Relaxed structures from a DFT study of OSiO adsorbed on Ru/Si-terminated CsCl-type RuSi(110)

They can include metastable forms and reference structures, such as a clean host or a free molecule. Learned potentials proposed many of the starting structures, and made any amorphous part.

A slab (O2Ru32Si33), relaxed in rev-vdW-DF2 with the first 32 atoms held:
67
Lattice="10.1525 0 0 -3.3842 9.5719 0 0 0 22.5" pbc="T T F"
Ru 0.846 1.196 6
Si 3.384 1.196 6
Ru 5.922 1.196 6
Si 8.46 1.196 6
Si 0 3.59 6
Ru 2.538 3.59 6
Si 5.076 3.59 6
Ru 7.614 3.59 6
Ru -0.846 5.982 6
Si 1.692 5.982 6
Ru 4.23 5.982 6
Si 6.768 5.982 6
Si -1.692 8.375 6
Ru 0.846 8.375 6
Si 3.384 8.375 6
Ru 5.922 8.375 6
Si 0 0 8.072
Ru 2.538 0 8.072
Si 5.076 0 8.072
Ru 7.614 0 8.072
Ru -0.846 2.393 8.072
Si 1.692 2.393 8.072
Ru 4.23 2.393 8.072
Si 6.768 2.393 8.072
Si -1.692 4.786 8.072
Ru 0.846 4.786 8.072
Si 3.384 4.786 8.072
Ru 5.922 4.786 8.072
Ru -2.538 7.179 8.072
Si 0 7.179 8.072
Ru 2.538 7.179 8.072
Si 5.076 7.179 8.072
Ru -0.827 5.969 10.034
Ru 0.843 1.201 10.081
Ru 5.934 1.189 10.084
Ru 2.517 3.605 10.092
Ru 7.588 3.571 10.056
Ru 4.225 5.984 10.081
Ru 0.855 8.407 10.057
Ru 5.935 8.367 10.084
Si 3.388 1.193 10.169
Si 8.454 1.197 10.175
Si -0.038 3.601 10.207
Si 5.081 3.587 10.17
Si 1.668 6.014 10.207
Si 6.801 5.961 10.203
Si -1.661 8.352 10.203
Si 3.382 8.382 10.175
Ru 2.532 0.03 12.133
Ru 4.248 2.38 12.104
Ru 9.264 2.392 12.12
Ru 5.892 4.782 12.133
Ru -2.497 7.15 12.126
Ru 2.525 7.22 12.12
Ru 4.249 9.559 12.123
Si 1.7 2.42 12.237
Ru 0.858 4.777 12.212
Si 3.362 4.77 12.237
Si 5.104 7.184 12.243
Si 6.773 9.545 12.243
Si 6.767 2.399 12.289
Si 1.686 9.571 12.289
Si 8.286 4.634 12.79
Si 0.085 7.394 12.791
Si 0.028 5.365 14.315
O -1.523 4.803 14.49
O 0.042 7.014 14.491

A slab (O2Ru32Si33), relaxed in rev-vdW-DF2 with the first 32 atoms held:
67
Lattice="10.1525 0 0 -3.3842 9.5719 0 0 0 22.5" pbc="T T F"
Ru 0.846 1.196 6
Si 3.384 1.196 6
Ru 5.922 1.196 6
Si 8.46 1.196 6
Si 0 3.59 6
Ru 2.538 3.59 6
Si 5.076 3.59 6
Ru 7.614 3.59 6
Ru -0.846 5.982 6
Si 1.692 5.982 6
Ru 4.23 5.982 6
Si 6.768 5.982 6
Si -1.692 8.375 6
Ru 0.846 8.375 6
Si 3.384 8.375 6
Ru 5.922 8.375 6
Si 0 0 8.072
Ru 2.538 0 8.072
Si 5.076 0 8.072
Ru 7.614 0 8.072
Ru -0.846 2.393 8.072
Si 1.692 2.393 8.072
Ru 4.23 2.393 8.072
Si 6.768 2.393 8.072
Si -1.692 4.786 8.072
Ru 0.846 4.786 8.072
Si 3.384 4.786 8.072
Ru 5.922 4.786 8.072
Ru -2.538 7.179 8.072
Si 0 7.179 8.072
Ru 2.538 7.179 8.072
Si 5.076 7.179 8.072
Ru 0.865 1.206 10.096
Ru 5.945 1.226 10.052
Si 8.49 1.238 10.127
Ru 2.536 3.569 10.095
Ru 7.617 3.611 10.095
Si 1.663 5.941 10.126
Ru -0.864 5.974 10.095
Ru 4.208 5.954 10.051
Ru 0.826 8.345 10.051
Ru 5.943 8.406 10.051
Si 3.416 1.175 10.225
Si 0 3.59 10.201
Si 5.077 3.59 10.191
Si 6.737 6.005 10.225
Si -1.692 8.376 10.191
Si 3.384 8.376 10.205
Ru 9.286 2.365 12.12
Ru 0.866 4.814 12.12
Ru 2.551 7.195 12.111
Ru 4.218 9.554 12.111
Ru 2.544 0.002 12.162
Si 1.672 2.408 12.221
Ru 4.231 2.387 12.162
Si -1.672 4.772 12.221
Ru 5.922 4.793 12.162
Ru 7.609 7.177 12.162
Si 6.714 2.304 12.285
Si 3.439 4.876 12.285
Si 0.066 7.261 12.285
Si 6.703 9.491 12.285
Si 4.892 0.132 13.023
Si 5.258 7.051 13.021
Si 3.381 8.373 13.982
O 4.629 7.497 14.62
O 2.139 9.258 14.621

A slab (O2Ru32Si33), relaxed in rev-vdW-DF2 with the first 32 atoms held:
67
Lattice="10.1525 0 0 -3.3842 9.5719 0 0 0 22.5" pbc="T T F"
Ru 0.846 1.196 6
Si 3.384 1.196 6
Ru 5.922 1.196 6
Si 8.46 1.196 6
Si 0 3.59 6
Ru 2.538 3.59 6
Si 5.076 3.59 6
Ru 7.614 3.59 6
Ru -0.846 5.982 6
Si 1.692 5.982 6
Ru 4.23 5.982 6
Si 6.768 5.982 6
Si -1.692 8.375 6
Ru 0.846 8.375 6
Si 3.384 8.375 6
Ru 5.922 8.375 6
Si 0 0 8.072
Ru 2.538 0 8.072
Si 5.076 0 8.072
Ru 7.614 0 8.072
Ru -0.846 2.393 8.072
Si 1.692 2.393 8.072
Ru 4.23 2.393 8.072
Si 6.768 2.393 8.072
Si -1.692 4.786 8.072
Ru 0.846 4.786 8.072
Si 3.384 4.786 8.072
Ru 5.922 4.786 8.072
Ru -2.538 7.179 8.072
Si 0 7.179 8.072
Ru 2.538 7.179 8.072
Si 5.076 7.179 8.072
Ru 7.633 3.576 10.034
Ru 0.825 1.211 10.091
Ru 5.895 1.178 10.057
Ru 2.532 3.591 10.081
Ru -0.838 6.014 10.057
Ru 4.242 5.973 10.084
Ru 0.857 8.367 10.084
Ru 5.918 8.38 10.081
Si 3.388 1.194 10.169
Si 8.422 1.209 10.207
Si -0.025 3.622 10.207
Si 5.108 3.568 10.203
Si 1.689 5.988 10.175
Si 6.799 5.96 10.203
Si -1.689 8.373 10.169
Si 3.377 8.376 10.175
Ru 7.571 0 12.12
Ru 4.199 2.39 12.133
Ru 0.832 4.828 12.12
Ru 5.964 4.757 12.126
Ru -2.545 7.21 12.133
Ru 2.557 7.166 12.123
Ru -0.828 9.56 12.104
Si 0.007 0.027 12.237
Ru -0.834 2.384 12.212
Si 1.669 2.377 12.237
Si 3.411 4.792 12.244
Si 5.08 7.152 12.244
Si 5.075 0.006 12.289
Si -0.006 7.179 12.289
Si 6.593 2.241 12.789
Si -1.607 5.003 12.789
Si 8.486 2.974 14.312
O 6.937 2.411 14.49
O 8.501 4.623 14.489

A slab (O2Ru32Si33), relaxed in rev-vdW-DF2 with the first 32 atoms held:
67
Lattice="10.1525 0 0 -3.3842 9.5719 0 0 0 22.5" pbc="T T F"
Ru 0.846 1.196 6
Si 3.384 1.196 6
Ru 5.922 1.196 6
Si 8.46 1.196 6
Si 0 3.59 6
Ru 2.538 3.59 6
Si 5.076 3.59 6
Ru 7.614 3.59 6
Ru -0.846 5.982 6
Si 1.692 5.982 6
Ru 4.23 5.982 6
Si 6.768 5.982 6
Si -1.692 8.375 6
Ru 0.846 8.375 6
Si 3.384 8.375 6
Ru 5.922 8.375 6
Si 0 0 8.072
Ru 2.538 0 8.072
Si 5.076 0 8.072
Ru 7.614 0 8.072
Ru -0.846 2.393 8.072
Si 1.692 2.393 8.072
Ru 4.23 2.393 8.072
Si 6.768 2.393 8.072
Si -1.692 4.786 8.072
Ru 0.846 4.786 8.072
Si 3.384 4.786 8.072
Ru 5.922 4.786 8.072
Ru -2.538 7.179 8.072
Si 0 7.179 8.072
Ru 2.538 7.179 8.072
Si 5.076 7.179 8.072
Ru 0.834 1.19 10.088
Ru 5.899 1.177 10.083
Ru 2.535 3.583 10.088
Ru 7.61 3.62 10.081
Ru -0.848 5.982 10.074
Ru 4.245 5.964 10.088
Ru 0.841 8.359 10.069
Si 3.363 8.35 10.144
Ru 5.935 8.368 10.083
Si 3.374 1.181 10.155
Si 0.01 3.61 10.157
Si 1.684 5.99 10.18
Si 6.781 6.003 10.187
Si -1.67 8.367 10.174
Si 8.428 1.232 10.251
Si 5.108 3.561 10.292
Ru 0.795 4.81 12.122
Ru -2.474 7.173 12.127
Ru 2.53 7.211 12.115
Ru -0.784 9.571 12.113
Ru -0.76 2.366 12.185
Ru 4.113 2.462 12.223
Si 8.378 4.667 12.208
Si 3.27 4.833 12.194
Ru 5.842 4.884 12.215
Si -3.291 9.537 12.184
Ru 4.304 9.485 12.153
Si 5.201 0.184 12.275
Si 0.033 7.203 12.251
Si 5.095 7.195 12.28
Si 1.685 2.391 12.363
Si 7.837 1.593 13.723
Si 5.453 3.12 14.019
O 5.688 4.678 14.348
O 6.705 2.243 14.715

A slab (O2Ru32Si33), relaxed in rev-vdW-DF2 with the first 32 atoms held:
67
Lattice="10.1525 0 0 -3.3842 9.5719 0 0 0 22.5" pbc="T T F"
Ru 0.846 1.196 6
Si 3.384 1.196 6
Ru 5.922 1.196 6
Si 8.46 1.196 6
Si 0 3.59 6
Ru 2.538 3.59 6
Si 5.076 3.59 6
Ru 7.614 3.59 6
Ru -0.846 5.982 6
Si 1.692 5.982 6
Ru 4.23 5.982 6
Si 6.768 5.982 6
Si -1.692 8.375 6
Ru 0.846 8.375 6
Si 3.384 8.375 6
Ru 5.922 8.375 6
Si 0 0 8.072
Ru 2.538 0 8.072
Si 5.076 0 8.072
Ru 7.614 0 8.072
Ru -0.846 2.393 8.072
Si 1.692 2.393 8.072
Ru 4.23 2.393 8.072
Si 6.768 2.393 8.072
Si -1.692 4.786 8.072
Ru 0.846 4.786 8.072
Si 3.384 4.786 8.072
Ru 5.922 4.786 8.072
Ru -2.538 7.179 8.072
Si 0 7.179 8.072
Ru 2.538 7.179 8.072
Si 5.076 7.179 8.072
Ru 0.855 1.193 10.092
Ru 5.919 1.182 10.092
Ru 2.524 3.576 10.095
Ru 7.593 3.593 10.098
Ru 4.221 5.942 10.062
Ru -0.855 5.976 10.093
Ru 0.839 8.371 10.088
Ru 5.93 8.397 10.051
Si 3.38 1.196 10.19
Si 8.457 1.196 10.178
Si 0.005 3.589 10.184
Si 5.059 3.559 10.158
Si 1.694 5.983 10.181
Si 6.747 6.026 10.195
Si -1.69 8.381 10.186
Si 3.415 8.356 10.203
Ru 2.547 0.003 12.135
Ru -0.84 2.386 12.117
Ru 4.239 2.409 12.122
Ru 0.851 4.799 12.133
Ru 2.552 7.181 12.13
Ru 7.597 7.194 12.126
Ru 4.249 9.568 12.143
Si 5.086 0.009 12.242
Si -1.676 4.764 12.247
Ru 5.941 4.815 12.171
Si 1.696 2.395 12.26
Si 6.789 2.42 12.291
Si 3.43 4.847 12.257
Si -0.008 7.174 12.275
Si 6.754 9.548 12.256
Si 5.005 7.225 12.849
Si 6.097 5.438 14.467
O 5.321 6.92 14.494
O 6.769 4.763 15.667
